Relaxed structures from a DFT study of the (-311) twin boundary in β-Ga2O3

They can include metastable forms and reference structures, such as a clean host or a free molecule. Learned potentials proposed many of the starting structures, and made any amorphous part.

One form of the boundary (56 Ga and 84 O atoms), relaxed in r2SCAN:
140
Lattice="6.5563 0 0 3.1467 6.8353 0 0.1314 0.1955 33.3173" pbc="T T T"
O 7.254 4.41 0.115
O 5.182 6.468 0.56
Ga 2.639 4.222 0.783
O 6.697 1.722 0.898
Ga 5.254 0.61 1.111
Ga 5.854 4.899 1.246
O 4.417 3.775 1.427
Ga 1.914 1.28 1.56
O 9.066 5.877 1.804
O 3.85 1.093 2.242
O 2.106 3.077 2.422
O 6.6 5.142 2.914
Ga 4.028 2.9 3.111
O 1.536 0.417 3.279
Ga 3.241 6.127 3.468
Ga 7.279 3.561 3.578
O 5.822 2.447 3.728
Ga 6.462 6.777 3.932
O 3.936 4.556 4.105
O 8.412 6.63 4.64
O 3.501 1.726 4.792
O 8.07 3.739 5.208
Ga 5.427 1.631 5.399
O 6.119 5.885 5.637
Ga 4.623 4.821 5.794
Ga 2.105 2.147 5.988
O 7.087 1.202 6.251
Ga 7.936 5.406 6.28
O 5.225 3.209 6.433
O 3.26 5.364 6.898
O 4.812 0.116 7.522
O 2.879 2.002 7.644
O 7.643 4.182 7.727
Ga 6.679 0.35 7.902
Ga 5.984 3.511 8.106
Ga 2.73 3.617 8.491
Ga 3.42 0.399 8.751
O 1.558 0.076 9.044
O 6.179 1.942 9.011
O 4.445 4.154 8.952
O 6.613 5.524 9.829
O 1.977 3.303 10.186
O 3.823 1.314 10.378
Ga 4.738 5.454 10.366
Ga 5.418 2.211 10.67
Ga 7.969 4.906 10.875
O 2.924 5.952 11.016
Ga 2.201 1.749 11.266
O 4.864 3.814 11.46
O 6.835 1.818 11.855
O 5.19 6.736 12.024
O 7.28 4.648 12.565
Ga 3.26 6.866 12.717
O 2.602 2.557 12.928
Ga 4.067 3.659 13.089
Ga 6.581 6.227 13.183
O 4.883 0.513 13.365
Ga 7.365 2.999 13.558
O 3.387 5.239 13.749
O 5.449 3.171 14.241
O 0.637 1.191 14.415
O 5.857 5.974 14.853
Ga 5.258 1.373 15.093
O 7.76 3.87 15.241
Ga 2.64 4.995 15.416
Ga 2.041 0.704 15.546
O 3.485 1.817 15.755
Ga 5.982 4.322 15.881
O 8.526 6.566 16.099
O 4.043 4.509 16.543
O 5.792 2.522 16.774
O 1.309 0.465 17.219
Ga 3.853 2.709 17.436
O 6.35 5.214 17.562
Ga 7.794 6.327 17.771
Ga 7.195 2.036 17.901
O 2.075 3.161 18.076
Ga 4.577 5.658 18.225
O 3.977 1.057 18.465
O 9.198 5.84 18.902
O 4.386 3.86 19.076
O 6.447 1.792 19.569
Ga 2.469 4.032 19.759
O 4.952 6.518 19.952
Ga 3.254 0.804 20.135
Ga 5.768 3.372 20.228
O 7.233 4.474 20.389
Ga 6.574 0.165 20.601
O 2.555 2.383 20.752
O 4.644 0.295 21.294
O 2.999 5.213 21.462
O 4.971 3.217 21.857
Ga 7.634 5.282 22.052
O 6.91 1.079 22.302
Ga 1.866 2.124 22.443
Ga 4.417 4.82 22.647
O 6.011 5.716 22.94
Ga 5.096 1.577 22.951
O 7.858 3.728 23.131
O 3.222 1.507 23.489
O 3.656 5.088 24.306
O 8.276 6.955 24.273
O 5.389 2.877 24.365
Ga 6.415 6.632 24.566
Ga 7.105 3.413 24.827
Ga 3.851 3.52 25.212
Ga 3.155 6.68 25.416
O 2.191 2.849 25.59
O 6.955 5.029 25.673
O 5.022 6.915 25.795
O 6.575 1.667 26.42
O 4.609 3.822 26.884
Ga 1.899 1.624 27.037
O 2.748 5.829 27.067
Ga 7.73 4.884 27.329
Ga 5.212 2.209 27.523
O 3.716 1.146 27.68
Ga 4.408 5.399 27.918
O 1.765 3.291 28.109
O 6.334 5.305 28.525
O 1.422 0.401 28.677
O 5.899 2.475 29.212
Ga 3.373 0.254 29.385
O 4.013 4.584 29.59
Ga 2.556 3.47 29.74
Ga 6.594 0.904 29.849
O 8.299 6.614 30.038
Ga 5.806 4.131 30.207
O 3.235 1.889 30.403
O 7.729 3.954 30.895
O 5.985 5.938 31.075
O 0.768 1.154 31.513
Ga 7.921 5.751 31.757
O 5.417 3.256 31.89
Ga 3.981 2.132 32.072
Ga 4.581 6.421 32.206
O 3.138 5.309 32.42
Ga 7.195 2.809 32.535
O 4.652 0.563 32.758
O 2.581 2.621 33.202

One form of the boundary (52 Ga and 78 O atoms), relaxed in r2SCAN:
130
Lattice="6.5563 0 0 3.1467 6.8353 0 1.5781 -1.0788 30.9713" pbc="T T T"
O 7.254 4.41 0.115
O 5.183 6.468 0.56
Ga 2.639 4.222 0.783
O 6.697 1.722 0.897
Ga 5.254 0.61 1.111
Ga 5.854 4.899 1.246
O 4.417 3.774 1.428
Ga 1.914 1.281 1.559
O 9.066 5.877 1.804
O 3.85 1.093 2.242
O 2.106 3.077 2.423
O 6.599 5.142 2.914
Ga 4.029 2.899 3.112
O 1.536 0.417 3.277
Ga 3.241 6.127 3.467
Ga 7.278 3.56 3.578
O 5.822 2.445 3.728
Ga 3.314 -0.058 3.93
O 3.935 4.556 4.107
O 8.413 6.629 4.641
O 3.502 1.727 4.791
O 8.069 3.742 5.209
Ga 5.427 1.629 5.401
O 6.116 5.889 5.637
Ga 4.623 4.823 5.795
Ga 2.108 2.152 5.987
O 7.093 1.2 6.246
Ga 7.933 5.413 6.278
O 5.23 3.21 6.429
O 3.259 5.355 6.907
O 4.818 0.134 7.51
O 2.884 2.023 7.643
O 7.64 4.199 7.729
Ga 6.685 0.359 7.901
Ga 5.989 3.512 8.099
Ga 2.741 3.646 8.48
Ga 3.43 0.422 8.748
O 1.57 0.084 9.033
O 6.189 1.948 9.01
O 4.464 4.164 8.954
O 6.631 5.557 9.835
O 8.546 3.33 10.178
O 3.833 1.342 10.373
Ga 4.757 5.471 10.363
Ga 5.431 2.231 10.669
Ga 7.986 4.931 10.875
O 9.502 5.971 11.017
Ga 2.215 1.778 11.264
O 4.883 3.836 11.458
O 6.852 1.841 11.85
O 2.062 -0.073 12.029
O 7.299 4.675 12.567
Ga 6.692 0.054 12.715
O 2.616 2.589 12.924
Ga 4.086 3.684 13.088
Ga 6.597 6.251 13.187
O 4.903 0.534 13.363
Ga 7.382 3.028 13.561
O 3.413 5.265 13.754
O 5.472 3.202 14.232
O 7.212 1.217 14.414
O 5.882 6.004 14.866
Ga 5.276 1.397 15.081
O 7.78 3.901 15.246
Ga 9.223 5.02 15.42
Ga 2.058 0.736 15.551
O 3.501 1.855 15.725
Ga 6.005 4.36 15.89
O 5.399 -0.248 16.105
O 4.069 4.539 16.557
O 5.809 2.554 16.74
O 7.868 0.491 17.218
Ga 3.899 2.728 17.411
O 6.378 5.223 17.608
Ga 4.684 -0.495 17.784
Ga 7.195 2.072 17.884
O 8.665 3.167 18.048
Ga 4.589 5.703 18.257
O 3.983 1.081 18.404
O 9.219 5.829 18.942
O 4.429 3.916 19.121
O 6.398 1.92 19.513
Ga 9.066 3.978 19.707
O 1.779 -0.215 19.955
Ga 3.295 0.825 20.096
Ga 5.85 3.526 20.302
Ga 6.524 0.285 20.608
O 7.448 4.415 20.598
O 2.735 2.427 20.793
O 4.65 0.2 21.136
O 9.711 5.673 21.939
O 6.818 1.593 22.017
O 5.092 3.809 21.961
Ga 7.851 5.335 22.223
Ga 8.54 2.11 22.491
Ga 5.292 2.244 22.872
Ga 4.596 5.398 23.07
O 3.641 1.558 23.242
O 8.398 3.734 23.328
O 6.463 5.622 23.462
O 8.022 0.401 24.064
O 6.051 2.547 24.542
Ga 3.348 0.344 24.693
O 4.188 4.557 24.725
Ga 9.173 3.605 24.984
Ga 6.659 0.934 25.176
O 5.165 -0.133 25.335
Ga 5.854 4.128 25.57
O 3.213 2.014 25.763
O 7.78 4.03 26.181
O 2.868 -0.872 26.331
O 7.346 1.2 26.864
Ga 7.968 5.814 27.041
O 5.459 3.311 27.243
Ga 4.003 2.197 27.393
Ga 8.04 -0.371 27.504
O 9.746 5.34 27.694
Ga 7.252 2.857 27.859
O 4.682 0.615 28.057
O 9.175 2.68 28.548
O 7.432 4.663 28.73
O 2.215 -0.121 29.168
Ga 9.368 4.476 29.412
O 6.864 1.982 29.544
Ga 5.427 0.858 29.725
Ga 6.027 5.146 29.861
O 4.584 4.034 30.074
Ga 8.642 1.535 30.188
O 6.099 -0.711 30.412
O 4.027 1.346 30.857

One form of the boundary (56 Ga and 84 O atoms), relaxed in r2SCAN:
140
Lattice="6.5563 0 0 3.1467 6.8353 0 1.9816 1.4298 33.9587" pbc="T T T"
Ga 5.134 5.577 0.041
O 3.709 4.448 0.277
Ga 1.213 1.948 0.378
O 8.379 6.526 0.649
O 3.154 1.766 1.061
O 7.955 3.744 1.276
O 5.873 5.813 1.709
Ga 3.344 3.567 1.959
O 0.842 1.062 2.065
Ga 9.119 6.769 2.32
Ga 6.547 4.249 2.39
O 5.117 3.124 2.608
Ga 2.614 0.617 2.718
O 3.219 5.199 3.026
O 4.546 0.434 3.413
O 2.809 2.419 3.589
O 7.3 4.5 4.054
Ga 4.719 2.249 4.291
O 5.359 6.579 4.42
Ga 7.97 2.917 4.7
Ga 3.974 5.412 4.7
O 6.53 1.796 4.86
Ga 7.103 6.115 5.092
O 4.661 3.856 5.374
O 4.175 1.036 5.912
O 9.145 5.988 5.875
O 2.181 3.1 6.348
Ga 6.183 1.019 6.527
O 6.825 5.189 6.756
Ga 2.918 1.589 7.145
Ga 5.426 4.021 7.123
Ga 8.64 4.706 7.331
O 1.315 0.639 7.368
O 5.673 2.324 7.71
O 4.018 4.812 8.054
O 3.266 1.85 8.904
O 8.09 4.014 8.92
Ga 4.055 6.445 8.877
O 8.72 6.632 9.088
Ga 4.898 1.489 9.767
Ga 1.592 2.329 9.817
O 6.286 2.547 10.313
O 1.49 0.465 10.363
Ga 8.314 5.15 10.386
O 6.665 5.268 11.151
O 2.067 3.328 11.327
O 4.063 1.212 11.489
O 9.092 5.986 11.895
Ga 6.523 3.508 11.974
Ga 3.995 7.048 12.127
Ga 3.451 2.69 12.393
O 4.785 3.891 12.626
Ga 7.25 6.412 12.607
O 6.749 1.785 12.884
O 5.346 6.599 13.324
O 7.115 4.6 13.626
O 2.648 2.508 14.033
Ga 5.187 4.785 14.286
O 7.673 7.3 14.275
Ga 5.996 1.54 14.545
Ga 8.532 4.086 14.7
O 3.401 5.225 14.907
Ga 2.763 0.863 15.011
O 5.317 3.1 15.264
O 7.374 1.048 15.707
O 5.727 5.911 15.894
O 7.798 3.832 16.373
Ga 3.762 6.094 16.601
O 3.143 1.718 16.719
Ga 4.565 2.858 16.918
Ga 7.119 5.407 17.041
O 8.542 6.547 17.24
Ga 7.923 2.171 17.357
O 3.886 4.433 17.586
O 5.958 2.354 18.065
O 4.311 7.217 18.251
O 6.368 5.165 18.695
Ga 8.922 7.402 18.947
O 8.284 3.04 19.052
Ga 3.153 4.179 19.258
Ga 5.689 6.725 19.414
O 4.012 0.965 19.684
Ga 6.498 3.48 19.673
O 9.037 5.757 19.926
O 4.57 3.665 20.333
O 6.339 1.666 20.635
O 4.935 6.48 21.075
O 6.899 4.374 21.333
Ga 4.435 1.853 21.352
Ga 8.234 5.575 21.566
Ga 7.689 1.218 21.832
Ga 5.162 4.757 21.985
O 2.593 2.28 22.064
O 7.621 7.053 22.47
O 9.618 4.937 22.631
O 5.02 2.997 22.808
Ga 3.371 3.115 23.573
O 5.398 5.718 23.646
O 10.195 7.8 23.596
Ga 10.092 5.936 24.141
Ga 6.787 6.776 24.192
O 2.965 1.633 24.87
O 3.595 4.252 25.039
Ga 7.63 1.82 25.082
O 8.419 6.415 25.055
O 7.667 3.453 25.905
O 6.011 5.941 26.249
Ga 3.045 3.559 26.628
O 10.37 7.626 26.59
Ga 6.258 4.244 26.836
Ga 8.767 6.676 26.814
O 4.86 3.076 27.203
Ga 5.501 7.246 27.432
O 9.504 5.165 27.61
O 7.51 7.229 28.047
O 2.54 2.277 28.084
O 7.024 4.409 28.584
Ga 4.582 2.15 28.867
O 5.155 6.469 29.099
Ga 7.71 2.853 29.259
Ga 3.715 5.348 29.258
O 6.326 1.686 29.539
Ga 6.966 6.016 29.667
O 4.384 3.765 29.905
O 8.875 5.846 30.37
O 7.139 7.831 30.546
O 8.465 3.066 30.933
Ga 9.071 7.648 31.241
O 6.568 5.141 31.351
Ga 2.566 1.496 31.638
Ga 5.138 4.016 31.569
O 10.843 7.203 31.894
Ga 8.341 4.699 31.999
O 5.812 2.452 32.25
O 3.73 4.521 32.682
O 8.531 6.499 32.898
O 3.306 1.739 33.31
Ga 10.472 6.317 33.581
O 7.976 3.818 33.681
Ga 6.55 2.688 33.918

One form of the boundary (56 Ga and 84 O atoms), relaxed in r2SCAN:
140
Lattice="6.5563 0 0 3.1467 6.8353 0 0 0 33.9177" pbc="T T T"
O 3.974 4.409 0.099
O 8.464 6.476 0.551
Ga 5.934 4.214 0.778
O 3.407 1.742 0.913
Ga 1.976 0.61 1.115
Ga 2.581 4.907 1.241
O 7.706 3.778 1.446
Ga 5.184 1.299 1.555
O 5.805 5.867 1.767
O 0.58 1.117 2.252
O 5.385 3.095 2.445
O 3.326 5.168 2.902
Ga 7.322 2.898 3.141
O 4.812 0.417 3.246
Ga 6.556 6.087 3.424
Ga 4.018 3.611 3.596
O 2.578 2.485 3.784
Ga 3.168 6.83 3.917
O 7.22 4.534 4.132
O 5.152 6.65 4.508
O 6.759 1.789 4.81
O 4.726 3.829 5.282
Ga 2.277 1.573 5.401
O 2.824 5.893 5.579
Ga 7.945 4.775 5.822
Ga 5.471 2.33 6.058
Ga 4.637 5.527 6.184
O 4.023 1.256 6.328
O 1.951 3.179 6.543
O 6.52 5.464 6.755
O 1.577 0.557 6.952
Ga 3.418 0.204 7.798
O 6.091 2.677 7.843
Ga 1.301 2.144 7.937
O 4.177 4.89 7.929
O 2.604 1.472 9.03
Ga 2.874 5.562 9.022
O 7.665 6.094 9.116
Ga 4.991 3.621 9.161
O 3.15 3.975 10.007
O 4.946 2.047 10.204
O 3.524 6.597 10.416
O 5.597 4.674 10.631
Ga 3.063 2.109 10.775
Ga 7.045 5.747 10.901
Ga 6.371 1.357 11.137
O 1.251 2.476 11.38
Ga 3.85 4.991 11.558
O 3.152 0.411 11.676
O 8.332 5.207 12.149
O 3.578 3.233 12.451
O 5.647 1.116 12.827
Ga 1.595 3.413 13.042
O 4.151 5.903 13.175
Ga 2.444 0.193 13.363
Ga 4.983 2.669 13.535
O 6.386 3.835 13.713
Ga 8.895 6.316 13.818
O 1.752 1.75 14.057
O 6.958 6.513 14.514
O 2.153 4.535 14.707
O 4.231 2.449 15.192
Ga 6.758 4.716 15.404
O 6.133 0.36 15.513
Ga 1.008 1.49 15.718
Ga 3.55 4.028 15.843
O 4.98 5.159 16.046
Ga 4.361 0.796 16.181
O 6.891 3.059 16.408
O 2.4 0.992 16.86
O 7.303 5.844 17.057
O 2.812 3.777 17.51
Ga 5.342 6.039 17.737
O 4.723 1.676 17.872
Ga 6.154 2.807 18.074
Ga 8.695 5.346 18.2
O 3.57 6.475 18.405
Ga 2.945 2.119 18.513
O 5.472 4.386 18.725
O 7.55 2.3 19.211
O 2.745 0.323 19.403
O 7.951 5.085 19.86
Ga 0.808 0.519 20.1
O 3.318 3 20.205
Ga 4.72 4.166 20.383
Ga 7.259 6.642 20.555
O 5.552 0.933 20.743
Ga 8.108 3.422 20.875
O 4.056 5.719 21.09
O 6.125 3.603 21.467
O 1.371 1.628 21.769
O 6.551 6.424 22.241
Ga 5.853 1.844 22.36
O 8.452 4.36 22.538
Ga 3.332 5.478 22.781
Ga 2.658 1.088 23.017
Ga 6.64 4.726 23.143
O 4.106 2.161 23.287
O 6.179 0.239 23.502
O 4.757 4.789 23.714
O 6.553 2.86 23.911
O 2.039 0.741 24.801
Ga 4.712 3.214 24.757
Ga 6.829 1.274 24.896
O 7.099 5.363 24.888
O 5.526 1.946 25.989
Ga 8.402 4.691 25.981
O 3.612 4.159 26.075
Ga 6.285 6.632 26.12
O 8.126 6.278 26.966
O 3.183 1.371 27.163
O 7.753 3.656 27.375
O 5.68 5.579 27.589
Ga 5.066 1.308 27.734
Ga 4.232 4.506 27.86
Ga 1.758 2.061 28.096
O 6.879 0.942 28.338
Ga 7.427 5.262 28.517
O 4.977 3.006 28.635
O 2.944 5.046 29.108
O 4.552 0.185 29.409
O 2.483 2.301 29.786
Ga 6.535 0.005 30.001
O 7.126 4.35 30.134
Ga 5.685 3.224 30.322
Ga 3.147 0.749 30.494
O 4.891 6.418 30.671
Ga 2.381 3.937 30.777
O 6.378 1.667 31.016
O 4.318 3.74 31.473
O 9.123 5.718 31.666
O 3.899 0.968 32.151
Ga 4.519 5.536 32.363
O 1.997 3.057 32.472
Ga 7.122 1.928 32.677
Ga 7.727 6.225 32.802
O 6.296 5.094 33.005
Ga 3.769 2.622 33.14
O 1.239 0.359 33.366
O 5.729 2.426 33.819
